Relaxed point defects in SrCa3Se4 (R-3m)

Each is one defect in a periodic cell, named by the atoms that it adds and removes. Nearby atoms may have rearranged, and its site needn't be the most stable one. Unless it was free, the lattice is the bulk crystal's, which may come from another functional.

One Se vacancy (Ca21Se27Sr7, charge +2), relaxed in r2SCAN+rVV10:
55
Lattice="-10.5908 -3.6688 0 -8.4727 7.3375 0 -2.1182 -1.2229 -13.8471" pbc="T T T"
Se -8.41 -2.417 -12.025
Se -14.833 1.22 -11.972
Se -10.602 1.15 -12.026
Se -6.415 1.265 -12.027
Se -12.714 -2.499 -11.921
Se -19.107 1.247 -11.921
Se -12.665 4.915 -11.916
Ca -10.422 -3.57 -10.436
Ca -4.414 0.1 -10.435
Ca -10.593 3.466 -10.434
Ca -16.958 0.02 -10.31
Ca -12.728 -0.02 -10.313
Ca -8.475 -0.001 -10.31
Ca -14.805 3.664 -10.312
Se -14.807 -1.264 -8.612
Se -10.621 -1.264 -8.622
Se -6.313 -1.225 -8.618
Se -16.992 2.446 -8.612
Se -12.686 2.485 -8.609
Se -8.497 2.486 -8.618
Ca -8.5 -2.442 -6.921
Ca -14.83 1.22 -6.92
Ca -10.576 1.241 -6.92
Ca -6.347 1.2 -6.921
Ca -12.712 -2.243 -6.791
Ca -12.883 4.793 -6.795
Ca -8.298 4.787 -6.791
Se -10.637 -3.694 -5.312
Se -8.473 -0.001 -5.251
Se -4.199 -0.026 -5.305
Se -10.593 3.717 -5.306
Se -12.702 0.073 -5.201
Se -14.893 3.639 -5.204
Se -6.298 3.623 -5.2
Ca -10.593 6.119 -3.556
Ca -10.574 -1.22 -3.541
Ca -6.368 -1.216 -3.536
Ca -16.969 2.427 -3.514
Ca -8.48 2.431 -3.538
Ca -4.212 2.438 -3.511
Ca -12.714 2.469 -3.506
Se -8.48 -2.468 -1.876
Se -14.832 1.22 -1.855
Se -10.588 1.228 -1.872
Se -6.349 1.219 -1.879
Se -2.093 1.227 -1.875
Se -12.712 4.909 -1.873
Se -8.501 4.888 -1.876
Sr -12.698 0.01 -0.015
Sr -8.476 -0.03 -0.043
Sr -4.209 0.013 -0.04
Sr -14.822 3.659 -0.015
Sr -10.614 3.672 -0.012
Sr -6.385 3.681 -0.043
Sr -8.476 7.33 -0.007

One Se vacancy (Ca21Se27Sr7, charge +1, atomic moments summing to 0.2 μB), relaxed in r2SCAN+rVV10:
55
Lattice="-10.5908 -3.6688 0 -8.4727 7.3375 0 -2.1182 -1.2229 -13.8471" pbc="T T T"
Se -12.712 -2.469 -11.956
Se -8.461 -2.442 -11.994
Se -19.085 1.232 -11.955
Se -14.831 1.222 -11.984
Se -10.598 1.205 -11.996
Se -6.371 1.234 -11.993
Se -12.692 4.901 -11.955
Ca -10.531 -3.635 -10.354
Ca -4.304 0.036 -10.356
Ca -10.593 3.591 -10.355
Ca -16.95 0.01 -10.31
Ca -12.721 -0.007 -10.31
Ca -8.476 -0.003 -10.309
Ca -14.82 3.664 -10.308
Se -14.819 -1.245 -8.615
Se -10.609 -1.242 -8.619
Se -6.335 -1.222 -8.619
Se -16.97 2.443 -8.614
Se -12.695 2.464 -8.615
Se -8.488 2.465 -8.619
Ca -12.712 -2.367 -6.878
Ca -8.484 -2.444 -6.925
Ca -14.827 1.223 -6.925
Ca -10.584 1.229 -6.922
Ca -6.355 1.213 -6.922
Ca -12.775 4.853 -6.878
Ca -8.407 4.851 -6.876
Se -10.614 -3.681 -5.271
Se -4.219 -0.012 -5.271
Se -10.592 3.692 -5.27
Se -12.708 0.015 -5.229
Se -8.473 -0.002 -5.244
Se -14.844 3.662 -5.232
Se -6.342 3.656 -5.232
Ca -10.582 -1.221 -3.544
Ca -6.361 -1.217 -3.543
Ca -16.952 2.44 -3.535
Ca -8.477 2.436 -3.542
Ca -4.233 2.441 -3.531
Ca -12.71 2.452 -3.535
Ca -10.595 6.116 -3.55
Se -8.475 -2.455 -1.872
Se -14.827 1.223 -1.865
Se -10.592 1.226 -1.868
Se -6.354 1.22 -1.869
Se -2.107 1.224 -1.871
Se -12.713 4.897 -1.869
Se -8.485 4.89 -1.873
Sr -12.706 0.002 -0.009
Sr -8.477 -0.011 -0.019
Sr -4.229 0.005 -0.017
Sr -14.83 3.661 -0.009
Sr -10.602 3.671 -0.008
Sr -6.362 3.674 -0.02
Sr -8.473 7.333 -0.006

One Sr vacancy (Ca21Se28Sr6, charge -2), relaxed in r2SCAN+rVV10:
55
Lattice="-10.5908 -3.6688 0 -8.4727 7.3375 0 -2.1182 -1.2229 -13.8471" pbc="T T T"
Se -8.467 -2.435 -11.992
Se -14.829 1.222 -12.018
Se -10.582 1.213 -11.995
Se -6.363 1.224 -11.995
Se -12.709 -2.405 -11.931
Se -19.024 1.202 -11.934
Se -12.739 4.873 -11.936
Ca -10.623 -3.688 -10.37
Ca -4.203 -0.022 -10.368
Ca -10.589 3.708 -10.371
Ca -16.945 0.007 -10.323
Ca -12.712 -0.001 -10.327
Ca -8.47 0.002 -10.321
Ca -14.816 3.667 -10.328
Se -14.828 -1.226 -8.61
Se -10.578 -1.224 -8.611
Se -6.358 -1.215 -8.61
Se -12.701 2.442 -8.608
Se -8.479 2.44 -8.612
Se -16.941 2.454 -8.605
Se -10.587 6.117 -8.601
Ca -12.706 -2.439 -6.927
Ca -8.467 -2.444 -6.925
Ca -14.822 1.221 -6.925
Ca -10.588 1.224 -6.927
Ca -6.354 1.226 -6.929
Ca -12.709 4.891 -6.93
Ca -8.47 4.886 -6.927
Se -10.588 -3.668 -5.254
Se -12.697 0.007 -5.244
Se -8.475 0.004 -5.246
Se -4.234 -0.006 -5.25
Se -14.818 3.662 -5.245
Se -10.598 3.671 -5.243
Se -6.347 3.674 -5.244
Ca -10.588 -1.261 -3.484
Ca -6.359 -1.218 -3.527
Ca -12.707 2.445 -3.533
Ca -8.463 2.448 -3.529
Ca -4.23 2.441 -3.532
Ca -16.974 2.469 -3.487
Ca -10.552 6.136 -3.486
Se -8.437 -2.425 -1.921
Se -14.815 1.223 -1.86
Se -10.593 1.235 -1.861
Se -2.152 1.245 -1.921
Se -12.708 4.883 -1.863
Se -8.467 4.852 -1.924
Se -6.346 1.226 -1.837
Sr -12.657 -0.077 -0.002
Sr -8.514 -0.08 -0.008
Sr -4.142 -0.001 -0.005
Sr -14.916 3.671 -0.004
Sr -6.401 3.748 -0.006
Sr -10.544 3.75 0

One interstitial Sr atom (Ca21Se28Sr8, charge +2), relaxed in r2SCAN+rVV10:
57
Lattice="-10.5908 -3.6688 0 -8.4727 7.3375 0 -2.1182 -1.2229 -13.8471" pbc="T T T"
Se -12.724 -2.283 -12.063
Se -18.928 1.152 -12.058
Se -12.837 4.812 -12.06
Se -8.41 -2.419 -12.017
Se -14.825 1.224 -11.981
Se -10.596 1.155 -12.019
Se -6.412 1.261 -12.014
Sr -10.587 6.123 -11.194
Ca -16.914 0.031 -10.279
Ca -12.751 0.013 -10.277
Ca -8.474 0.001 -10.309
Ca -14.818 3.629 -10.278
Ca -10.21 -3.436 -10.137
Ca -4.622 0.215 -10.139
Ca -10.58 3.231 -10.149
Se -6.414 -1.251 -8.57
Se -14.846 -1.179 -8.553
Se -10.589 -1.156 -8.567
Se -16.904 2.439 -8.551
Se -12.734 2.412 -8.559
Se -8.42 2.413 -8.572
Se -10.596 6.121 -8.446
Ca -12.705 -2.399 -6.861
Ca -12.744 4.871 -6.868
Ca -8.448 4.873 -6.862
Ca -8.471 -2.437 -6.833
Ca -14.825 1.227 -6.849
Ca -10.581 1.22 -6.839
Ca -6.368 1.219 -6.841
Se -4.236 0.011 -5.253
Se -10.593 -3.666 -5.225
Se -12.713 0.016 -5.217
Se -8.465 -0.006 -5.217
Se -14.822 3.67 -5.216
Se -10.596 3.662 -5.241
Se -6.362 3.662 -5.23
Ca -10.59 -1.193 -3.586
Ca -6.313 -1.21 -3.567
Ca -16.925 2.426 -3.592
Ca -8.489 2.417 -3.568
Ca -4.262 2.468 -3.571
Ca -10.624 6.102 -3.609
Ca -12.704 2.453 -3.538
Se -8.418 -2.435 -1.938
Se -14.848 1.24 -1.889
Se -10.592 1.198 -1.881
Se -6.357 1.227 -1.904
Se -2.158 1.263 -1.942
Se -8.491 4.841 -1.941
Se -12.683 4.907 -1.882
Sr -10.597 -3.669 -0.462
Sr -12.762 0.038 -0.059
Sr -8.437 -0.009 -0.081
Sr -4.248 0.039 -0.082
Sr -10.601 3.611 -0.058
Sr -6.377 3.644 -0.084
Sr -14.77 3.689 -0.057

One interstitial Sr atom (Ca21Se28Sr8, charge +1, atomic moments summing to 0.3 μB), loosely relaxed in r2SCAN+rVV10:
57
Lattice="-10.5908 -3.6688 0 -8.4727 7.3375 0 -2.1182 -1.2229 -13.8471" pbc="T T T"
Se -12.748 -2.273 -12.06
Se -12.851 4.821 -12.069
Se -8.404 -2.411 -12.015
Se -18.91 1.132 -12.042
Se -10.6 1.149 -12.019
Se -14.822 1.234 -11.984
Se -6.414 1.265 -12.018
Sr -10.58 6.12 -11.197
Ca -16.905 0.026 -10.281
Ca -12.753 0.01 -10.279
Ca -8.472 0.01 -10.313
Ca -14.82 3.636 -10.279
Ca -10.219 -3.45 -10.165
Ca -4.612 0.198 -10.158
Ca -10.583 3.249 -10.164
Se -14.84 -1.189 -8.553
Se -10.585 -1.162 -8.574
Se -6.411 -1.248 -8.566
Se -12.732 2.411 -8.563
Se -8.423 2.418 -8.569
Se -16.902 2.441 -8.549
Se -10.582 6.116 -8.436
Ca -12.701 -2.401 -6.871
Ca -14.825 1.222 -6.861
Ca -10.581 1.223 -6.85
Ca -6.369 1.218 -6.853
Ca -12.738 4.871 -6.879
Ca -8.447 4.874 -6.866
Ca -8.478 -2.44 -6.844
Se -4.234 0.007 -5.253
Se -10.595 -3.664 -5.221
Se -12.711 0.015 -5.218
Se -8.466 -0.004 -5.22
Se -14.82 3.665 -5.224
Se -10.596 3.666 -5.236
Se -6.36 3.659 -5.229
Ca -10.589 -1.194 -3.578
Ca -6.315 -1.212 -3.569
Ca -16.924 2.43 -3.59
Ca -8.489 2.419 -3.565
Ca -4.26 2.465 -3.566
Ca -10.622 6.104 -3.592
Ca -12.706 2.453 -3.536
Se -8.419 -2.438 -1.946
Se -14.852 1.242 -1.887
Se -10.596 1.204 -1.879
Se -6.362 1.22 -1.905
Se -2.155 1.267 -1.937
Se -8.487 4.843 -1.943
Se -12.693 4.906 -1.879
Sr -10.587 -3.667 -0.432
Sr -12.762 0.043 -0.052
Sr -8.446 -0.022 -0.065
Sr -4.246 0.045 -0.075
Sr -10.592 3.623 -0.05
Sr -6.386 3.644 -0.071
Sr -14.786 3.692 -0.041

One interstitial Ca atom (Ca22Se28Sr7, charge +2), loosely relaxed in r2SCAN+rVV10:
57
Lattice="-10.5908 -3.6688 0 -8.4727 7.3375 0 -2.1182 -1.2229 -13.8471" pbc="T T T"
Se -12.721 -2.372 -12.026
Se -8.402 -2.422 -12.014
Se -10.603 1.148 -12.014
Se -19.004 1.197 -12.024
Se -14.827 1.223 -11.982
Se -6.415 1.274 -12.012
Se -12.766 4.856 -12.025
Ca -10.591 6.121 -11.194
Ca -16.927 0.035 -10.277
Ca -12.748 0.001 -10.277
Ca -8.473 0 -10.304
Ca -14.811 3.638 -10.277
Ca -10.239 -3.456 -10.154
Ca -4.593 0.202 -10.156
Ca -10.583 3.264 -10.164
Se -14.848 -1.179 -8.562
Se -10.588 -1.162 -8.573
Se -6.407 -1.249 -8.575
Se -16.902 2.442 -8.559
Se -12.733 2.41 -8.568
Se -8.427 2.416 -8.577
Se -10.594 6.12 -8.542
Ca -12.707 -2.404 -6.878
Ca -14.824 1.227 -6.854
Ca -6.367 1.22 -6.852
Ca -12.738 4.872 -6.886
Ca -8.451 4.876 -6.879
Ca -8.47 -2.437 -6.842
Ca -10.583 1.221 -6.847
Se -4.231 0.006 -5.261
Se -10.598 -3.669 -5.237
Se -12.712 0.012 -5.219
Se -8.465 -0.004 -5.218
Se -14.817 3.673 -5.219
Se -10.596 3.669 -5.247
Se -6.365 3.664 -5.232
Ca -10.591 -1.197 -3.584
Ca -6.314 -1.209 -3.563
Ca -16.926 2.429 -3.591
Ca -8.486 2.419 -3.564
Ca -4.261 2.466 -3.568
Ca -10.621 6.104 -3.604
Ca -12.704 2.453 -3.536
Se -8.42 -2.436 -1.935
Se -14.847 1.238 -1.875
Se -10.591 1.201 -1.87
Se -6.356 1.227 -1.89
Se -2.155 1.261 -1.936
Se -8.491 4.846 -1.936
Se -12.685 4.907 -1.869
Sr -10.595 -3.668 -0.432
Sr -8.441 -0.019 -0.069
Sr -4.238 0.04 -0.068
Sr -6.385 3.653 -0.071
Sr -12.749 0.027 -0.049
Sr -10.597 3.625 -0.047
Sr -14.785 3.686 -0.048

Se in place of one Sr atom (Ca21Se29Sr6, charge +2), relaxed in r2SCAN+rVV10:
56
Lattice="-10.5908 -3.6688 0 -8.4727 7.3375 0 -2.1182 -1.2229 -13.8471" pbc="T T T"
Sr -8.478 2.441 -13.845
Se -12.699 -2.707 -12.193
Se -19.292 1.356 -12.186
Se -12.483 5.034 -12.198
Se -8.441 -2.459 -11.989
Se -14.819 1.222 -11.973
Se -10.614 1.209 -11.986
Se -6.359 1.253 -11.989
Ca -10.593 -3.665 -10.307
Ca -16.899 -0.037 -10.271
Ca -8.471 0 -10.312
Ca -4.232 0.005 -10.308
Ca -12.699 0.06 -10.266
Ca -14.885 3.645 -10.264
Ca -10.589 3.673 -10.305
Se -14.801 -1.224 -8.631
Se -10.606 -1.221 -8.646
Se -6.336 -1.235 -8.642
Se -16.966 2.419 -8.639
Se -12.716 2.476 -8.627
Se -8.466 2.461 -8.64
Se -10.597 6.117 -8.632
Ca -8.482 -2.457 -6.938
Ca -12.689 -2.45 -6.927
Ca -14.829 1.231 -6.911
Ca -10.592 1.225 -6.928
Ca -6.35 1.218 -6.944
Ca -12.701 4.907 -6.917
Ca -8.493 4.9 -6.928
Se -10.586 -3.667 -5.224
Se -12.715 -0.013 -5.214
Se -8.466 -0.025 -5.234
Se -4.216 0.03 -5.213
Se -14.844 3.684 -5.217
Se -10.575 3.672 -5.209
Se -6.381 3.676 -5.224
Ca -6.307 -1.202 -3.582
Ca -8.481 2.386 -3.593
Ca -4.286 2.489 -3.586
Ca -10.587 -1.223 -3.549
Ca -12.71 2.45 -3.543
Ca -16.946 2.451 -3.546
Ca -10.589 6.117 -3.546
Se -14.821 1.196 -1.866
Se -10.565 1.244 -1.869
Se -6.36 1.232 -1.884
Se -12.736 4.909 -1.866
Se -8.678 -2.571 -1.673
Se -1.882 1.096 -1.665
Se -8.477 5.165 -1.657
Sr -12.701 0.01 -0.011
Sr -8.457 0.002 0
Sr -4.244 0.018 -0.007
Se -0.007 -0.002 -0.003
Sr -14.819 3.658 -0.007
Sr -10.602 3.671 -0.011

Se in place of one Sr atom (Ca21Se29Sr6, charge -2), loosely relaxed in r2SCAN+rVV10:
56
Lattice="-10.5908 -3.6688 0 -8.4727 7.3375 0 -2.1182 -1.2229 -13.8471" pbc="T T T"
Sr -8.574 2.596 -13.837
Se -11.507 4.912 -13.602
Se -8.431 -2.43 -11.998
Se -14.828 1.222 -11.988
Se -10.58 1.2 -11.982
Se -6.363 1.249 -12
Se -12.708 -2.379 -11.922
Se -18.916 1.237 -11.865
Se -12.876 5.015 -11.558
Ca -10.611 -3.653 -10.356
Ca -10.552 3.741 -10.415
Ca -16.923 0.002 -10.288
Ca -12.685 0.023 -10.309
Ca -8.451 0.008 -10.331
Ca -4.192 0.169 -10.255
Ca -14.929 3.595 -10.242
Se -14.812 -1.159 -8.553
Se -10.564 -1.204 -8.603
Se -6.356 -1.198 -8.602
Se -16.965 2.456 -8.556
Se -12.691 2.465 -8.611
Se -8.474 2.452 -8.613
Se -10.564 6.154 -8.589
Ca -12.682 -2.421 -6.906
Ca -8.461 -2.422 -6.922
Ca -10.585 1.242 -6.932
Ca -6.356 1.237 -6.917
Ca -14.806 1.263 -6.902
Ca -12.688 4.92 -6.939
Ca -8.486 4.894 -6.916
Se -10.577 -3.657 -5.259
Se -12.693 0.029 -5.258
Se -8.465 0.001 -5.256
Se -4.231 0.015 -5.254
Se -14.797 3.697 -5.252
Se -6.345 3.687 -5.266
Se -10.594 3.677 -5.24
Ca -8.439 2.399 -3.563
Ca -10.576 -1.268 -3.514
Ca -6.34 -1.196 -3.515
Ca -12.703 2.443 -3.547
Ca -16.921 2.499 -3.534
Ca -4.265 2.479 -3.545
Ca -10.563 6.157 -3.478
Se -8.407 4.824 -2.093
Se -2.179 1.331 -2.013
Se -8.429 -2.427 -1.928
Se -14.815 1.245 -1.857
Se -10.573 1.185 -1.901
Se -12.718 4.862 -1.875
Se -6.326 1.237 -1.807
Sr -12.67 -0.087 -0.014
Sr -8.482 -0.09 -0.005
Sr -3.999 -0.029 -0.011
Sr -10.611 3.571 -0.042
Sr -14.904 3.68 -0.004

Se in place of one Sr atom (Ca21Se29Sr6, charge -4), relaxed in r2SCAN+rVV10:
56
Lattice="-10.5908 -3.6688 0 -8.4727 7.3375 0 -2.1182 -1.2229 -13.8471" pbc="T T T"
Sr -14.796 -1.258 -13.839
Sr -6.282 -1.18 -13.824
Sr -17.033 2.472 -13.822
Sr -12.525 2.765 -13.819
Sr -8.653 2.766 -13.839
Se -10.579 4.964 -13.411
Se -8.552 -2.4 -11.988
Se -14.75 1.231 -12.03
Se -10.558 1.181 -11.967
Se -6.381 1.27 -11.992
Se -12.744 -2.37 -11.914
Se -18.551 1.259 -11.622
Se -13.232 4.898 -11.635
Ca -10.591 3.944 -10.731
Ca -4.244 -0.01 -10.359
Ca -10.638 -3.655 -10.348
Ca -12.683 0.039 -10.342
Ca -8.468 0.028 -10.324
Ca -16.764 -0.093 -10.187
Ca -15.047 3.544 -10.217
Se -10.58 -1.217 -8.597
Se -12.735 2.442 -8.622
Se -8.473 2.439 -8.602
Se -10.603 6.128 -8.613
Se -14.747 -1.258 -8.537
Se -6.423 -1.199 -8.544
Se -16.984 2.425 -8.437
Ca -10.614 1.244 -6.98
Ca -12.733 4.881 -6.984
Ca -8.482 -2.452 -6.908
Ca -12.681 -2.448 -6.911
Ca -14.796 1.227 -6.898
Ca -6.366 1.217 -6.929
Ca -8.511 4.853 -6.909
Se -10.608 -3.648 -5.256
Se -8.5 -0.049 -5.283
Se -4.236 -0.004 -5.26
Se -10.664 3.648 -5.305
Se -6.315 3.639 -5.295
Se -12.691 0.013 -5.229
Se -14.811 3.676 -5.229
Ca -8.479 2.296 -3.639
Ca -10.605 -1.25 -3.465
Ca -6.344 -1.196 -3.521
Ca -16.986 2.473 -3.509
Ca -12.699 2.471 -3.516
Ca -4.265 2.465 -3.523
Ca -10.568 6.139 -3.504
Se -8.481 4.664 -2.381
Se -8.421 -2.384 -1.954
Se -14.824 1.262 -1.872
Se -10.608 1.254 -1.864
Se -2.189 1.285 -1.943
Se -12.707 4.914 -1.856
Se -6.366 1.251 -1.836
Sr -8.545 -0.042 -0.003

Se in place of one Sr atom (Ca21Se29Sr6, charge -1, atomic moments summing to 0.6 μB), loosely relaxed in r2SCAN+rVV10:
56
Lattice="-10.5908 -3.6688 0 -8.4727 7.3375 0 -2.1182 -1.2229 -13.8471" pbc="T T T"
Sr -14.773 -1.287 -13.834
Sr -10.617 -1.298 -13.841
Sr -8.487 2.52 -13.825
Se -11.625 5.257 -13.843
Se -8.442 -2.435 -11.991
Se -14.827 1.237 -12
Se -10.583 1.249 -11.994
Se -6.334 1.212 -11.988
Se -12.703 -2.39 -11.916
Se -19.004 1.199 -11.901
Se -12.729 4.936 -11.688
Ca -10.618 -3.676 -10.354
Ca -16.932 0.004 -10.301
Ca -12.686 0.023 -10.312
Ca -8.456 0.002 -10.321
Ca -4.175 0.125 -10.259
Ca -14.917 3.609 -10.262
Ca -10.486 3.679 -10.277
Se -14.81 -1.176 -8.566
Se -10.565 -1.21 -8.607
Se -6.334 -1.218 -8.628
Se -16.956 2.447 -8.575
Se -8.445 2.431 -8.581
Se -12.695 2.471 -8.62
Se -10.564 6.136 -8.577
Ca -12.677 -2.427 -6.902
Ca -8.462 -2.434 -6.927
Ca -14.808 1.248 -6.904
Ca -10.588 1.228 -6.923
Ca -6.336 1.227 -6.916
Ca -12.691 4.908 -6.928
Ca -8.469 4.898 -6.899
Se -8.462 0.002 -5.254
Se -14.8 3.685 -5.251
Se -10.572 -3.663 -5.237
Se -12.693 0.015 -5.235
Se -4.23 0.009 -5.241
Se -10.589 3.672 -5.229
Se -6.352 3.687 -5.235
Ca -8.462 2.4 -3.563
Ca -4.27 2.474 -3.553
Ca -10.554 -1.249 -3.513
Ca -6.357 -1.214 -3.521
Ca -12.704 2.44 -3.537
Ca -16.906 2.512 -3.523
Ca -10.588 6.136 -3.512
Se -2.161 1.308 -1.98
Se -8.406 4.849 -1.997
Se -8.445 -2.423 -1.909
Se -14.802 1.224 -1.854
Se -10.578 1.223 -1.867
Se -12.732 4.864 -1.873
Se -6.348 1.239 -1.83
Sr -4.144 -0.017 -0.033
Sr -14.929 3.668 0.001
Sr -10.6 3.662 -0.026

Se in place of one Sr atom (Ca21Se29Sr6, charge -3, atomic moments summing to 0.6 μB), relaxed in r2SCAN+rVV10:
56
Lattice="-10.5908 -3.6688 0 -8.4727 7.3375 0 -2.1182 -1.2229 -13.8471" pbc="T T T"
Sr -14.795 -1.268 -13.843
Sr -17.084 2.454 -13.839
Sr -12.537 2.717 -13.826
Se -10.192 5.018 -13.345
Se -8.552 -2.408 -11.99
Se -14.783 1.239 -12.033
Se -10.574 1.191 -11.98
Se -6.379 1.252 -11.988
Se -12.747 -2.372 -11.907
Se -13.107 4.899 -11.781
Se -18.634 1.249 -11.599
Ca -10.598 3.863 -10.621
Ca -4.242 -0.014 -10.362
Ca -10.645 -3.619 -10.317
Ca -12.703 0.039 -10.339
Ca -8.483 0.025 -10.32
Ca -14.981 3.6 -10.264
Ca -16.772 -0.095 -10.197
Se -10.59 -1.205 -8.592
Se -6.407 -1.203 -8.58
Se -8.484 2.444 -8.613
Se -12.726 2.459 -8.635
Se -10.613 6.127 -8.621
Se -14.766 -1.253 -8.542
Se -16.964 2.442 -8.496
Ca -10.615 1.25 -6.965
Ca -12.736 4.889 -6.969
Ca -12.694 -2.446 -6.908
Ca -8.483 -2.445 -6.908
Ca -14.809 1.237 -6.902
Ca -6.381 1.222 -6.928
Ca -8.506 4.869 -6.932
Se -10.611 -3.656 -5.258
Se -8.506 -0.026 -5.275
Se -4.254 0.003 -5.264
Se -10.655 3.661 -5.294
Se -6.344 3.66 -5.274
Se -12.704 0.016 -5.23
Se -14.823 3.675 -5.232
Ca -8.498 2.348 -3.62
Ca -10.617 -1.248 -3.47
Ca -6.356 -1.2 -3.531
Ca -17.001 2.476 -3.496
Ca -12.712 2.47 -3.516
Ca -4.26 2.454 -3.526
Ca -10.603 6.139 -3.527
Se -8.533 4.716 -2.251
Se -8.432 -2.377 -1.968
Se -14.833 1.246 -1.869
Se -6.39 1.248 -1.853
Se -2.185 1.249 -1.918
Se -10.617 1.264 -1.855
Se -12.723 4.9 -1.843
Sr -8.56 -0.056 -0.011
Sr -4.227 0.04 -0.003
Sr -6.452 3.841 -0.007

Se in place of one Ca atom (Ca20Se29Sr7, charge +2), relaxed in r2SCAN+rVV10:
56
Lattice="-10.5908 -3.6688 0 -8.4727 7.3375 0 -2.1182 -1.2229 -13.8471" pbc="T T T"
Sr -8.474 2.449 -13.833
Sr -16.942 2.453 -13.837
Se -12.7 -2.47 -11.978
Se -8.458 -2.422 -11.964
Se -19.076 1.234 -11.965
Se -14.819 1.214 -11.962
Se -10.617 1.219 -11.976
Se -6.362 1.211 -11.965
Se -12.704 4.888 -11.98
Ca -10.545 -3.653 -10.342
Ca -12.719 -0.052 -10.343
Ca -16.949 -0.002 -10.302
Ca -8.517 0.037 -10.345
Ca -4.236 0.003 -10.329
Ca -14.828 3.659 -10.324
Ca -10.588 3.661 -10.324
Se -14.811 -1.218 -8.611
Se -10.595 -1.222 -8.627
Se -8.474 2.423 -8.608
Se -16.965 2.456 -8.61
Se -6.177 -1.326 -8.48
Se -12.712 2.634 -8.482
Se -10.753 6.011 -8.482
Ca -12.692 -2.435 -6.924
Ca -8.493 -2.444 -6.926
Ca -14.84 1.205 -6.934
Ca -10.588 1.203 -6.921
Ca -6.361 1.238 -6.935
Se -12.711 4.896 -6.921
Ca -8.452 4.882 -6.929
Se -4.233 -0.219 -5.386
Se -14.66 3.769 -5.374
Se -10.766 3.764 -5.372
Se -10.571 -3.687 -5.244
Se -12.727 -0.015 -5.241
Se -8.472 0.016 -5.246
Se -6.347 3.661 -5.225
Ca -10.588 -1.227 -3.551
Ca -6.363 -1.223 -3.526
Ca -16.995 2.424 -3.51
Ca -12.708 2.437 -3.526
Ca -8.429 2.404 -3.511
Ca -4.225 2.506 -3.501
Ca -10.585 6.115 -3.528
Se -8.463 -2.464 -1.888
Se -14.837 1.246 -1.874
Se -10.583 1.229 -1.889
Se -6.326 1.221 -1.88
Se -2.13 1.224 -1.894
Se -12.714 4.89 -1.876
Se -8.486 4.862 -1.887
Sr -12.708 -0.003 -0.002
Sr -8.472 -0.009 -0.019
Sr -4.22 -0.005 -0.002
Sr -10.608 3.667 -0.004
Sr -8.477 7.328 -0.014

Se in place of one Ca atom (Ca20Se29Sr7, charge -2), relaxed in r2SCAN+rVV10:
56
Lattice="-10.5908 -3.6688 0 -8.4727 7.3375 0 -2.1182 -1.2229 -13.8471" pbc="T T T"
Sr -10.582 -1.22 -13.839
Sr -6.333 -1.204 -13.82
Sr -12.729 2.458 -13.82
Se -12.716 -2.487 -12.024
Se -8.437 -2.433 -11.976
Se -14.828 1.238 -11.973
Se -10.571 1.243 -12.038
Se -18.985 1.272 -12.047
Se -6.345 1.253 -11.991
Se -12.695 4.923 -11.985
Ca -12.712 -0.157 -10.382
Ca -10.433 3.834 -10.362
Ca -10.547 -3.632 -10.286
Ca -16.921 0.018 -10.298
Ca -8.513 0.052 -10.299
Ca -4.253 -0.044 -10.222
Ca -14.719 3.707 -10.079
Se -12.352 2.28 -9.103
Se -6.477 -1.076 -8.683
Se -10.515 6.177 -8.672
Se -14.826 -1.214 -8.615
Se -10.597 -1.212 -8.59
Se -16.966 2.429 -8.6
Se -8.435 2.505 -8.614
Se -13.402 3.379 -7.175
Ca -12.737 -2.495 -6.918
Ca -8.407 -2.419 -6.93
Ca -6.353 1.186 -6.906
Ca -10.667 1.358 -6.923
Ca -8.545 4.916 -6.907
Ca -14.945 1.141 -6.837
Se -10.601 -3.639 -5.224
Se -12.707 -0.014 -5.227
Se -8.507 0.023 -5.231
Se -4.253 0.09 -5.188
Se -6.398 3.66 -5.179
Se -10.446 3.662 -5.125
Se -15.051 3.723 -4.989
Ca -12.714 2.533 -3.684
Ca -6.332 -1.152 -3.569
Ca -10.635 6.122 -3.618
Ca -10.595 -1.204 -3.548
Ca -17.035 2.425 -3.481
Ca -8.473 2.431 -3.505
Ca -4.229 2.457 -3.538
Se -14.81 1.25 -1.867
Se -12.693 4.928 -1.866
Se -8.483 -2.412 -1.836
Se -10.613 1.237 -1.845
Se -6.343 1.238 -1.818
Se -2.11 1.235 -1.849
Se -8.505 4.893 -1.808
Sr -10.588 -3.662 -0.018
Sr -12.719 0.021 -0.006
Sr -14.785 3.713 -0.023
Sr -6.328 3.695 -0.008

Se in place of one Ca atom (Ca20Se29Sr7, charge -4), relaxed in r2SCAN+rVV10:
56
Lattice="-10.5908 -3.6688 0 -8.4727 7.3375 0 -2.1182 -1.2229 -13.8471" pbc="T T T"
Se -12.722 -2.451 -12.031
Se -8.461 -2.435 -12.009
Se -19.076 1.223 -12.016
Se -14.854 1.227 -12.008
Se -10.602 1.214 -12.013
Se -6.331 1.222 -12.018
Se -12.704 4.871 -11.991
Ca -10.587 -3.664 -10.328
Ca -16.953 -0.002 -10.34
Ca -12.719 -0.024 -10.325
Ca -8.481 0.004 -10.325
Ca -4.247 -0.056 -10.234
Ca -14.78 3.686 -10.221
Ca -10.638 3.693 -10.233
Se -14.857 -1.215 -8.681
Se -10.598 -1.235 -8.654
Se -6.454 -1.178 -8.701
Se -12.705 2.332 -8.705
Se -16.95 2.415 -8.682
Se -8.459 2.457 -8.69
Se -10.513 6.171 -8.722
Ca -12.784 -2.468 -6.934
Ca -8.46 -2.5 -6.94
Ca -14.824 1.245 -6.915
Ca -10.562 1.241 -6.948
Ca -6.358 1.219 -6.919
Ca -8.52 4.886 -6.92
Se -12.649 4.899 -5.707
Se -10.711 -3.662 -5.268
Se -8.423 -0.125 -5.262
Se -12.638 0.078 -5.261
Se -10.021 3.319 -5.162
Se -6.357 3.691 -5.241
Se -4.28 0.637 -5.135
Se -15.345 3.374 -5.15
Ca -6.095 -1.386 -3.944
Ca -12.663 2.727 -3.934
Ca -10.827 5.985 -3.889
Ca -10.585 -1.225 -3.586
Ca -8.262 2.271 -3.457
Ca -17.174 2.364 -3.471
Ca -4.193 2.706 -3.462
Se -8.495 -2.442 -1.868
Se -10.583 1.199 -1.867
Se -2.105 1.239 -1.871
Se -6.246 1.184 -1.781
Se -14.85 1.327 -1.797
Se -8.548 4.826 -1.796
Se -12.708 4.89 -1.805
Sr -12.707 0.023 -0.049
Sr -8.46 -0.013 -0.049
Sr -4.18 -0.019 -0.022
Sr -10.63 3.629 -0.028
Sr -14.84 3.717 -0.028
Sr -6.356 3.669 0.001
Sr -8.492 7.325 -0.044
